Relaxed structures: Ni(111) on SrO(001) (rock salt structure)

The metal film is strained to fit the substrate, and the learned potential PET-MAD placed it. DFT then relaxed the substrate's upper half and the film's two nearest planes, with the rest of the film rigid.

The substrate's slab alone (24 O and 24 Sr atoms), relaxed in r2SCAN+rVV10:
48
Lattice="-7.2695 0 0 -3.6347 -10.9042 0 0 0 27.5173" pbc="T T F"
Sr -7.27 -7.27 5.5
Sr -3.635 -7.27 5.5
Sr -7.27 -3.635 5.5
Sr -3.635 -3.635 5.5
Sr -3.635 -0.001 5.5
Sr 0 -0.001 5.5
O -9.087 -9.088 5.555
O -5.452 -9.088 5.555
O -5.452 -5.453 5.555
O -1.817 -5.453 5.555
O -5.452 -1.818 5.555
O -1.817 -1.818 5.555
Sr -9.087 -9.087 8.036
Sr -5.452 -9.087 8.036
O -7.269 -7.269 8.036
O -3.635 -7.269 8.036
Sr -5.452 -5.452 8.036
Sr -1.817 -5.452 8.036
O -7.27 -3.635 8.036
O -3.635 -3.635 8.036
Sr -5.452 -1.817 8.036
Sr -1.817 -1.817 8.036
O -3.635 0 8.036
O 0 0 8.036
O -9.087 -9.087 10.644
O -5.452 -9.087 10.644
Sr -7.27 -7.27 10.616
Sr -3.635 -7.27 10.616
O -5.452 -5.452 10.644
O -1.817 -5.452 10.644
Sr -7.27 -3.635 10.616
Sr -3.635 -3.635 10.616
O -5.452 -1.818 10.644
O -1.817 -1.818 10.644
Sr -3.635 0 10.616
Sr 0 0 10.616
O -7.269 -7.27 13.1
O -3.635 -7.27 13.1
O -7.27 -3.635 13.1
O -3.635 -3.635 13.1
O -3.635 0 13.1
O 0 0 13.1
Sr -9.087 -9.087 13.16
Sr -5.452 -9.087 13.16
Sr -5.452 -5.452 13.16
Sr -1.818 -5.452 13.16
Sr -5.452 -1.818 13.16
Sr -1.817 -1.818 13.16

The strained film alone (60 Ni atoms), relaxed in r2SCAN+rVV10:
60
Lattice="-7.2695 0 0 -3.6347 -10.9042 0 0 0 27.5173" pbc="T T F"
Ni -9.775 -9.634 15.423
Ni -7.352 -9.634 15.423
Ni -4.929 -9.634 15.423
Ni -8.564 -7.453 15.423
Ni -6.141 -7.453 15.423
Ni -3.717 -7.453 15.423
Ni -7.352 -5.272 15.423
Ni -4.929 -5.272 15.423
Ni -2.506 -5.272 15.423
Ni -6.141 -3.091 15.423
Ni -3.717 -3.091 15.423
Ni -1.294 -3.091 15.423
Ni -7.352 -0.911 15.423
Ni -4.929 -0.911 15.423
Ni -2.506 -0.911 15.423
Ni -8.563 -10.391 17.397
Ni -6.14 -10.391 17.397
Ni -3.717 -10.391 17.397
Ni -9.774 -8.21 17.397
Ni -7.351 -8.21 17.397
Ni -4.928 -8.21 17.397
Ni -8.563 -6.029 17.397
Ni -6.14 -6.029 17.397
Ni -3.717 -6.029 17.397
Ni -7.351 -3.849 17.397
Ni -4.928 -3.849 17.397
Ni -2.505 -3.849 17.397
Ni -6.14 -1.668 17.397
Ni -3.717 -1.668 17.397
Ni -1.293 -1.668 17.397
Ni -8.561 -8.971 19.379
Ni -6.138 -8.971 19.379
Ni -3.715 -8.971 19.379
Ni -7.35 -6.79 19.379
Ni -4.927 -6.79 19.379
Ni -2.504 -6.79 19.379
Ni -8.561 -4.609 19.379
Ni -6.138 -4.609 19.379
Ni -3.715 -4.609 19.379
Ni -7.35 -2.428 19.379
Ni -4.927 -2.428 19.379
Ni -2.504 -2.428 19.379
Ni -6.138 -0.247 19.379
Ni -3.715 -0.247 19.379
Ni -1.292 -0.247 19.379
Ni -9.773 -9.698 21.381
Ni -7.35 -9.698 21.381
Ni -4.927 -9.698 21.381
Ni -8.561 -7.517 21.381
Ni -6.138 -7.517 21.381
Ni -3.715 -7.517 21.381
Ni -7.35 -5.336 21.381
Ni -4.927 -5.336 21.381
Ni -2.504 -5.336 21.381
Ni -6.138 -3.155 21.381
Ni -3.715 -3.155 21.381
Ni -1.292 -3.155 21.381
Ni -7.35 -0.974 21.381
Ni -4.927 -0.974 21.381
Ni -2.504 -0.974 21.381
